Relaxed structures from a DFT study of Cl2 adsorbed on bare CoSi2(111), ending in a Si-Co-Si trilayer

They can include metastable forms and reference structures, such as a clean host or a free molecule. Learned potentials proposed many of the starting structures, and made any amorphous part.

A slab (Cl2Co27Si54), relaxed in vdW-DF2 with the first 27 atoms held:
83
Lattice="11.6053 0 0 -5.8027 10.0505 0 0 0 25.77" pbc="T T F"
Si 0 0 5.154
Si 3.869 0 5.154
Si 7.737 0 5.154
Si -1.934 3.35 5.154
Si 1.934 3.35 5.154
Si 5.802 3.35 5.154
Si -3.869 6.7 5.154
Si 0 6.7 5.154
Si 3.869 6.7 5.154
Co 0 2.234 5.944
Co 3.869 2.234 5.944
Co 7.737 2.234 5.944
Co -1.934 5.584 5.944
Co 1.934 5.584 5.944
Co 5.802 5.584 5.944
Co -3.869 8.934 5.944
Co 0 8.934 5.944
Co 3.869 8.934 5.944
Si 1.934 1.116 6.733
Si 5.802 1.116 6.733
Si 9.671 1.116 6.733
Si 0 4.466 6.733
Si 3.869 4.466 6.733
Si 7.737 4.466 6.733
Si -1.934 7.817 6.733
Si 1.934 7.817 6.733
Si 5.802 7.817 6.733
Si -0.004 2.236 8.269
Si 3.863 2.244 8.295
Si 7.767 2.245 8.3
Si -1.93 5.572 8.27
Si 1.931 5.575 8.289
Si 5.827 5.593 8.286
Si -3.882 8.922 8.28
Si 0.012 8.918 8.295
Si 3.895 8.941 8.287
Co 1.913 1.113 9.111
Co 9.7 1.123 9.126
Co -0.013 4.452 9.089
Co 3.877 4.482 9.138
Co 7.764 4.477 9.127
Co -1.942 7.795 9.111
Co 1.958 7.805 9.139
Co 5.811 7.814 9.143
Co 5.808 1.115 9.152
Si -1.953 10.036 9.749
Si 1.929 3.349 9.835
Si 0.001 6.685 9.832
Si 5.82 3.369 9.858
Si 1.965 10.047 9.854
Si -1.922 3.348 9.961
Si -3.867 6.697 9.972
Si 3.896 6.708 9.977
Si 5.807 10.04 9.972
Si 0.004 4.454 11.449
Si 1.924 1.124 11.498
Si 9.74 1.137 11.491
Si 3.91 4.503 11.534
Si 7.802 4.494 11.491
Si -1.919 7.782 11.502
Si 2.002 7.811 11.538
Si 5.839 7.822 11.508
Si 5.874 1.143 11.595
Co 3.898 0.004 12.04
Co 7.804 0.008 12.184
Co 1.949 3.369 12.154
Co 5.854 3.384 12.189
Co 0.035 6.683 12.151
Co -1.887 3.363 12.34
Co 0.04 0.01 12.355
Co -3.828 6.711 12.354
Co 3.914 6.711 12.368
Si 3.887 2.242 12.891
Si 0.025 8.93 12.89
Si 0.038 2.249 13.016
Si 7.783 2.253 12.968
Si -1.894 5.595 13.016
Si 1.951 5.586 12.961
Si 5.848 5.599 13.035
Si -3.827 8.948 12.977
Si 3.911 8.951 13.033
Cl 3.852 2.195 15.021
Cl -0.033 8.931 15.021

A slab (Cl2Co27Si54), relaxed in RPBE with the first 27 atoms held:
83
Lattice="11.4353 0 0 -5.7177 9.9033 0 0 0 25.3925" pbc="T T F"
Si 0 0 5.079
Si 3.812 0 5.079
Si 7.624 0 5.079
Si -1.905 3.301 5.079
Si 1.905 3.301 5.079
Si 5.717 3.301 5.079
Si -3.812 6.602 5.079
Si 0 6.602 5.079
Si 3.812 6.602 5.079
Co 0 2.201 5.856
Co 3.812 2.201 5.856
Co 7.624 2.201 5.856
Co -1.906 5.502 5.856
Co 1.905 5.502 5.856
Co 5.717 5.502 5.856
Co -3.812 8.803 5.856
Co 0 8.803 5.856
Co 3.812 8.803 5.856
Si 1.905 1.1 6.635
Si 5.717 1.1 6.635
Si 9.529 1.1 6.635
Si 0 4.401 6.635
Si 3.812 4.401 6.635
Si 7.624 4.401 6.635
Si -1.906 7.702 6.635
Si 1.905 7.702 6.635
Si 5.717 7.702 6.635
Si 0.016 2.211 8.172
Si 3.809 2.204 8.164
Si 7.622 2.199 8.169
Si -1.901 5.527 8.162
Si 1.897 5.504 8.156
Si 5.73 5.506 8.155
Si -3.795 8.793 8.169
Si -0.003 8.8 8.162
Si 3.806 8.787 8.167
Co 1.925 1.089 8.998
Co 5.7 1.092 8.996
Co 9.542 1.096 8.966
Co -0.005 4.425 8.99
Co 3.816 4.41 8.958
Co 7.637 4.407 8.965
Co -1.883 7.711 9.039
Co 1.886 7.688 9.005
Co 5.723 7.697 8.975
Si 1.911 3.307 9.74
Si 5.723 3.313 9.734
Si 1.911 9.902 9.732
Si -1.902 3.302 9.776
Si -3.807 6.602 9.792
Si 3.817 6.611 9.775
Si -5.711 9.897 9.779
Si 0.001 6.594 9.868
Si -1.902 9.897 9.855
Si 1.929 1.091 11.325
Si 9.544 1.095 11.291
Si 5.705 1.158 11.311
Si 0.002 4.407 11.315
Si 7.629 4.396 11.284
Si 3.828 4.459 11.263
Si 1.908 7.687 11.327
Si 5.719 7.691 11.296
Si -1.881 7.706 11.37
Co 7.615 0.019 12.044
Co 0.011 0.008 12.113
Co -1.894 3.283 12.109
Co 1.917 3.299 12.053
Co 5.708 3.338 12.061
Co -3.794 6.597 12.131
Co 3.811 6.63 12.126
Co -1.887 9.892 12.246
Co 0.007 6.546 12.284
Si 7.619 2.219 12.743
Si 3.814 2.309 12.746
Si -3.884 8.761 12.746
Si 0.062 8.832 12.703
Si 0.008 2.197 12.757
Si -1.977 5.422 12.77
Si 1.991 5.436 12.75
Si 5.717 5.518 12.794
Si 3.821 8.833 12.768
Cl 3.827 1.006 14.517
Cl 0.05 7.623 14.528
